Relaxed structures from a DFT study of these cases:
- C in place of one Al atom in the top plane of the Al-terminated Al3Ti(110) surface
- C in place of one Al atom 1.1 Å below the Al-terminated Al3Ti(110) surface
- C in place of one Al atom 4.0 Å below the Al-terminated Al3Ti(110) surface
- C in place of one Al atom 5.4 Å below the Al-terminated Al3Ti(110) surface

They can include metastable forms, forms that only their symmetry keeps from distorting, and reference structures, such as a clean host or a free molecule. Many lattices were held, and may come from another functional. Learned potentials proposed many of the starting structures, and made any amorphous part.

A slab (41 Al, 1 C and 12 Ti atoms), relaxed in rev-vdW-DF2 with the first 18 atoms held:
54
Lattice="9.1961 0 0 -4.0263 7.6053 0 0 0 24.3" pbc="T T F"
Al 4.598 0 5.5
Al 6.992 1.268 5.5
Al 0.191 2.535 5.5
Al 2.585 3.803 5.5
Al 4.979 5.07 5.5
Al -1.823 6.338 5.5
Ti 0 0 6.854
Al 2.394 1.268 6.854
Ti 4.789 2.535 6.854
Al -2.013 3.803 6.854
Ti 0.381 5.07 6.854
Al 2.776 6.338 6.854
Al 4.598 0 8.209
Al 6.992 1.268 8.209
Al 0.191 2.535 8.209
Al 2.585 3.803 8.209
Al 4.979 5.07 8.209
Al -1.823 6.338 8.209
Ti 2.392 1.264 9.632
Al 4.79 2.531 9.57
Ti 7.183 3.801 9.628
Al 0.382 5.068 9.571
Ti 2.776 6.337 9.631
Al -4.025 7.601 9.564
Al 4.601 0.002 10.935
Al 6.998 1.27 10.942
Al 0.187 2.529 10.926
Al 2.578 3.795 10.94
Al 4.976 5.068 10.928
Al -1.821 6.335 10.934
Ti 9.193 0 12.265
Al 2.414 1.253 12.319
Ti 4.801 2.535 12.288
Al 7.183 3.797 12.299
Ti 0.372 5.053 12.288
Al 2.773 6.326 12.318
Al 4.593 0.004 13.625
Al 0.204 2.499 13.623
Al 2.581 3.803 13.648
Al 4.958 5.095 13.609
Al -1.83 6.358 13.635
Al 6.93 1.252 13.674
Ti 2.425 1.284 15.046
Ti -1.983 3.768 15.004
Ti 2.75 6.337 15.008
Al -0.079 0.16 15.196
Al 4.774 2.589 15.176
Al 0.38 5.099 15.167
C 7.823 1.861 15.417
Al 4.584 0.014 16.256
Al 0.265 2.59 16.308
Al 2.611 3.886 16.291
Al 4.986 5.165 16.27
Al -1.869 6.413 16.286

A slab (41 Al, 1 C and 12 Ti atoms), relaxed in rev-vdW-DF2 with the first 18 atoms held:
54
Lattice="9.1961 0 0 -4.0263 7.6053 0 0 0 24.3" pbc="T T F"
Al 4.598 0 5.5
Al 6.992 1.268 5.5
Al 0.191 2.535 5.5
Al 2.585 3.803 5.5
Al 4.979 5.07 5.5
Al -1.823 6.338 5.5
Ti 0 0 6.854
Al 2.394 1.268 6.854
Ti 4.789 2.535 6.854
Al -2.013 3.803 6.854
Ti 0.381 5.07 6.854
Al 2.776 6.338 6.854
Al 4.598 0 8.209
Al 6.992 1.268 8.209
Al 0.191 2.535 8.209
Al 2.585 3.803 8.209
Al 4.979 5.07 8.209
Al -1.823 6.338 8.209
Al 0.378 5.067 9.534
Ti 2.389 1.264 9.633
Al 4.785 2.532 9.571
Ti -2.01 3.804 9.641
Ti 2.771 6.335 9.639
Al 5.165 7.602 9.58
Al 4.581 -0.001 10.927
Al 6.977 1.266 10.944
Al 0.19 2.513 10.936
Al 2.575 3.788 10.927
Al 4.969 5.058 10.944
Al -1.84 6.35 10.936
Ti 0.35 5.054 12.225
Al 2.368 1.253 12.326
Ti 4.738 2.508 12.291
Al 7.086 3.752 12.305
Al 2.753 6.325 12.334
Ti 5.155 7.597 12.309
Al 4.588 0.022 13.621
Al 2.598 3.781 13.621
Al 6.959 1.239 13.667
Al 0.176 2.58 13.731
C -0.839 4.424 13.739
Al 4.937 5.058 13.667
Al -1.794 6.3 13.732
Ti 2.31 1.223 15.041
Ti 2.721 6.309 15.03
Ti 7.097 3.757 15.157
Al 5.081 7.558 15.186
Al 4.676 2.476 15.273
Al 2.372 3.816 16.246
Al 0.463 7.421 16.246
Al 6.888 1.165 16.332
Al 4.836 5.041 16.332
Al 0.13 2.385 16.419
Al -1.981 6.372 16.419

A slab (41 Al, 1 C and 12 Ti atoms), relaxed in rev-vdW-DF2 with the first 18 atoms held:
54
Lattice="9.1961 0 0 -4.0263 7.6053 0 0 0 24.3" pbc="T T F"
Al 4.598 0 5.5
Al 6.992 1.268 5.5
Al 0.191 2.535 5.5
Al 2.585 3.803 5.5
Al 4.979 5.07 5.5
Al -1.823 6.338 5.5
Ti 0 0 6.854
Al 2.394 1.268 6.854
Ti 4.789 2.535 6.854
Al -2.013 3.803 6.854
Ti 0.381 5.07 6.854
Al 2.776 6.338 6.854
Al 4.598 0 8.209
Al 6.992 1.268 8.209
Al 0.191 2.535 8.209
Al 2.585 3.803 8.209
Al 4.979 5.07 8.209
Al -1.823 6.338 8.209
Ti 2.395 1.264 9.635
Al 4.787 2.531 9.574
Ti -2.015 3.804 9.619
Al 0.373 5.078 9.561
Ti 2.771 6.337 9.616
Al -4.021 7.597 9.573
Al 4.595 0.003 10.938
Al 6.994 1.263 10.927
Al 0.196 2.531 10.923
Al 2.586 3.802 10.935
Al 4.98 5.069 10.919
Al -1.825 6.341 11.001
Ti 0.377 5.079 12.245
Al 2.395 1.264 12.339
Ti 4.784 2.527 12.306
Al 7.182 3.797 12.289
Al 2.777 6.337 12.288
Ti -4.016 7.6 12.289
Al 4.579 0.013 13.629
Al 7.001 1.255 13.623
Al 0.193 2.55 13.61
Al 2.595 3.809 13.64
Al 4.991 5.049 13.574
Al -1.855 6.344 13.879
Ti 7.134 3.729 14.959
Al 0.247 5.003 15.016
Ti 2.773 6.328 15.027
Ti 2.399 1.344 15.062
Al 0.005 0.059 15.17
Al 4.759 2.571 15.266
Al 5.106 5.121 16.184
Al 6.96 1.342 16.261
Al 0.163 2.541 16.284
Al 2.492 3.946 16.419
C 1.485 5.739 16.402
Al 0.549 7.499 16.384

A slab (41 Al, 1 C and 12 Ti atoms), relaxed in rev-vdW-DF2 with the first 18 atoms held:
54
Lattice="9.1961 0 0 -4.0263 7.6053 0 0 0 24.3" pbc="T T F"
Al 4.598 0 5.5
Al 6.992 1.268 5.5
Al 0.191 2.535 5.5
Al 2.585 3.803 5.5
Al 4.979 5.07 5.5
Al -1.823 6.338 5.5
Ti 0 0 6.854
Al 2.394 1.268 6.854
Ti 4.789 2.535 6.854
Al -2.013 3.803 6.854
Ti 0.381 5.07 6.854
Al 2.776 6.338 6.854
Al 4.598 0 8.209
Al 6.992 1.268 8.209
Al 0.191 2.535 8.209
Al 2.585 3.803 8.209
Al 4.979 5.07 8.209
Al -1.823 6.338 8.209
Al 4.783 2.532 9.579
Ti -2.009 3.805 9.625
Al 0.394 5.077 9.577
Ti 2.775 6.337 9.634
Al 5.158 7.598 9.565
Ti 2.395 1.268 9.655
Al 6.985 1.265 10.909
Al 0.178 2.538 10.93
Al 4.973 5.065 10.909
Al -1.827 6.326 10.929
Al 2.571 3.844 10.97
Al 0.598 7.57 10.97
Al 2.377 1.257 12.344
Ti 4.752 2.516 12.294
Al 7.13 3.775 12.303
Ti 0.33 5.043 12.26
Ti 5.151 7.596 12.269
Al 6.904 1.151 13.607
Al 0.114 2.523 13.637
Al 4.832 5.064 13.607
Al -1.876 6.282 13.637
Al 2.485 3.771 13.673
C 3.925 6.947 13.724
Al 0.489 7.542 13.673
Ti 7.08 3.749 15.011
Ti 2.303 1.219 15.056
Al 0.309 5.033 15.133
Al 4.679 2.478 15.172
Ti 2.708 6.302 15.206
Al 5.104 7.571 15.331
Al 6.867 1.295 16.343
Al 0.07 2.513 16.292
Al 2.496 3.703 16.332
Al 4.93 4.952 16.342
Al -1.909 6.252 16.292
Al 0.439 7.589 16.332

A slab (41 Al, 1 C and 12 Ti atoms), relaxed in rev-vdW-DF2 with the first 18 atoms held:
54
Lattice="9.1961 0 0 -4.0263 7.6053 0 0 0 24.3" pbc="T T F"
Al 4.598 0 5.5
Al 6.992 1.268 5.5
Al 0.191 2.535 5.5
Al 2.585 3.803 5.5
Al 4.979 5.07 5.5
Al -1.823 6.338 5.5
Ti 0 0 6.854
Al 2.394 1.268 6.854
Ti 4.789 2.535 6.854
Al -2.013 3.803 6.854
Ti 0.381 5.07 6.854
Al 2.776 6.338 6.854
Al 4.598 0 8.209
Al 6.992 1.268 8.209
Al 0.191 2.535 8.209
Al 2.585 3.803 8.209
Al 4.979 5.07 8.209
Al -1.823 6.338 8.209
Al 0.31 5.032 9.534
Al 0.005 0.002 9.572
Al 4.782 2.531 9.568
Ti 2.792 6.347 9.595
Ti 2.394 1.268 9.682
Ti 7.162 3.791 9.652
Al 6.972 1.265 10.923
Al 4.966 5.055 10.923
Al 0.156 2.495 10.953
Al 2.565 3.85 11.033
C 1.555 5.692 11.013
Al -1.875 6.332 10.953
Al 0.599 7.562 11.033
Ti 4.692 2.484 12.274
Al 7.049 3.731 12.346
Ti 0.229 4.99 12.341
Ti 5.089 7.563 12.253
Al 2.314 1.225 12.383
Al 6.867 1.11 13.61
Al 4.778 5.055 13.61
Al 0.051 2.437 13.666
Al 2.436 3.736 13.734
Al -1.983 6.278 13.666
Al 0.433 7.52 13.734
Ti 7.031 3.722 15.037
Ti 2.24 1.186 15.087
Ti 2.611 6.251 15.117
Al 4.636 2.455 15.185
Al 0.248 5 15.239
Al 4.992 7.511 15.153
Al 6.832 1.2 16.283
Al 0.03 2.447 16.312
Al 4.833 4.975 16.283
Al -1.986 6.256 16.312
Al 2.437 3.697 16.367
Al 0.401 7.543 16.367

A slab (41 Al, 1 C and 12 Ti atoms), relaxed in rev-vdW-DF2 with the first 18 atoms held:
54
Lattice="9.1961 0 0 -4.0263 7.6053 0 0 0 24.3" pbc="T T F"
Al 4.598 0 5.5
Al 6.992 1.268 5.5
Al 0.191 2.535 5.5
Al 2.585 3.803 5.5
Al 4.979 5.07 5.5
Al -1.823 6.338 5.5
Ti 0 0 6.854
Al 2.394 1.268 6.854
Ti 4.789 2.535 6.854
Al -2.013 3.803 6.854
Ti 0.381 5.07 6.854
Al 2.776 6.338 6.854
Al 4.598 0 8.209
Al 6.992 1.268 8.209
Al 0.191 2.535 8.209
Al 2.585 3.803 8.209
Al 4.979 5.07 8.209
Al -1.823 6.338 8.209
Al 0.005 0.086 9.574
Ti 2.421 1.269 9.637
Al 4.782 2.543 9.568
Ti 7.16 3.819 9.594
Al 0.5 5.004 9.555
Ti 2.803 6.359 9.64
Al 7.104 1.306 10.924
Al 4.982 5.107 10.926
Al 4.692 0.082 10.95
Al 2.614 3.799 10.964
C -0.83 4.642 10.972
Al -1.808 6.463 10.958
Ti 0.111 0.042 12.276
Al 2.46 1.371 12.329
Ti 4.892 2.595 12.265
Al 2.897 6.407 12.333
Al -1.889 3.738 12.371
Ti 0.502 5.172 12.368
Al 7.139 1.308 13.636
Al 0.339 2.581 13.624
Al 5.117 5.124 13.626
Al 4.708 0.1 13.657
Al 2.711 3.868 13.661
Al -1.713 6.441 13.701
Ti 2.899 6.406 15.048
Ti 2.527 1.344 15.066
Ti -1.873 3.883 15.056
Al 0.132 0.069 15.199
Al 4.921 2.609 15.175
Al 0.505 5.148 15.288
Al 4.727 0.087 16.31
Al 7.127 1.344 16.293
Al 0.321 2.599 16.293
Al 2.717 3.869 16.313
Al 5.107 5.14 16.287
Al -1.701 6.424 16.337
